Relaxed structures: Fm-3m LiCl(100) on I41/a AgTcO4(001)

2 cells of LiCl(100) on 1 of AgTcO4(001), with [010] along [100]; the film is strained by +2.8% and +2.8% in the plane and −1.6% along its normal. The learned potential PET-MAD placed the film on the substrate, for up to three pairs of terminations. DFT then relaxed up to 6 Å on each side of the interface, with the rest of the substrate held and the rest of the film rigid, and the same atoms of each slab alone.

The interface (8 Ag, 16 Cl, 16 Li, 32 O and 8 Tc atoms), relaxed in r2SCAN+rVV10:
80
Lattice="5.2266 0 0 0 5.2266 0 0 0 56" pbc="T T F"
O 3.758 0.839 7.189
O 1.46 4.388 7.188
Tc 2.61 5.226 8.137
Ag 5.222 2.612 8.271
O 1.785 1.201 9.084
O 3.436 4.027 9.087
O 4.447 1.225 10.177
O 0.774 4.006 10.17
Tc 5.226 0.001 11.116
Ag 2.609 2.612 11.053
O 1.219 0.755 12.075
O 4.009 4.471 12.076
O 4 1.883 13.062
O 1.227 3.343 13.062
Ag 2.613 0 14.028
Tc 0 2.613 14.028
O 0.73 1.387 14.994
O 4.497 3.84 14.994
O 3.343 1.387 15.923
O 1.883 3.84 15.923
Ag 0 0 16.89
Tc 2.613 2.613 16.89
O 1.387 1.883 17.856
O 3.84 3.343 17.856
O 3.84 0.73 18.785
O 1.387 4.497 18.785
Tc 2.613 0 19.751
Ag 0 2.613 19.751
O 1.883 1.227 20.717
O 3.343 4 20.717
O 4.497 1.227 21.646
O 0.73 4 21.646
Tc 0 0 22.612
Ag 2.613 2.613 22.612
O 1.227 0.73 23.579
O 4 4.497 23.579
O 4.012 1.876 24.561
O 1.223 3.349 24.558
Tc 0.005 2.613 25.535
Ag 2.617 5.226 25.525
O 0.767 1.38 26.48
O 4.475 3.849 26.479
O 3.452 1.434 27.444
O 1.793 3.796 27.454
Tc 2.627 2.614 28.396
Ag 0.011 0.003 28.525
O 1.488 1.727 29.339
O 3.773 3.494 29.335
Cl 4.001 1.173 31.244
Cl 1.273 4.046 31.25
Li 1.315 1.335 31.332
Li 3.949 3.886 31.33
Cl 1.345 1.335 33.776
Li 3.958 1.274 33.755
Li 1.323 3.947 33.756
Cl 3.933 3.888 33.776
Li 1.333 1.306 36.266
Cl 3.947 1.306 36.266
Cl 1.333 3.919 36.266
Li 3.947 3.919 36.266
Cl 1.333 1.306 38.766
Li 3.947 1.306 38.766
Li 1.333 3.919 38.766
Cl 3.947 3.919 38.766
Li 1.333 1.306 41.266
Cl 3.947 1.306 41.266
Cl 1.333 3.919 41.266
Li 3.947 3.919 41.266
Cl 1.333 1.306 43.766
Li 3.947 1.306 43.766
Li 1.333 3.919 43.766
Cl 3.947 3.919 43.766
Cl 3.945 1.304 46.239
Cl 1.332 3.917 46.239
Li 1.346 1.314 46.301
Li 3.959 3.928 46.301
Li 3.95 1.311 48.632
Li 1.336 3.924 48.632
Cl 1.335 1.305 48.807
Cl 3.949 3.918 48.807

The strained slab of Fm-3m LiCl(100) alone (16 Cl and 16 Li atoms), relaxed in r2SCAN+rVV10:
32
Lattice="5.2266 0 0 0 5.2266 0 0 0 30.72" pbc="T T F"
Cl 3.953 1.308 6.57
Cl 1.34 3.921 6.57
Li 1.339 1.31 6.744
Li 3.952 3.924 6.744
Cl 1.34 1.308 9.137
Li 3.953 1.309 9.076
Li 1.34 3.923 9.076
Cl 3.954 3.922 9.137
Li 1.34 1.309 11.61
Cl 3.953 1.309 11.61
Cl 1.34 3.923 11.61
Li 3.953 3.923 11.61
Cl 1.34 1.309 14.11
Li 3.953 1.309 14.11
Li 1.34 3.923 14.11
Cl 3.953 3.923 14.11
Li 1.34 1.309 16.61
Cl 3.953 1.309 16.61
Cl 1.34 3.923 16.61
Li 3.953 3.923 16.61
Cl 1.34 1.309 19.11
Li 3.953 1.309 19.11
Li 1.34 3.923 19.11
Cl 3.953 3.923 19.11
Li 1.353 1.318 21.645
Cl 3.952 1.307 21.582
Cl 1.338 3.921 21.582
Li 3.966 3.931 21.645
Li 3.956 1.314 23.976
Li 1.343 3.928 23.976
Cl 1.342 1.308 24.15
Cl 3.955 3.921 24.15
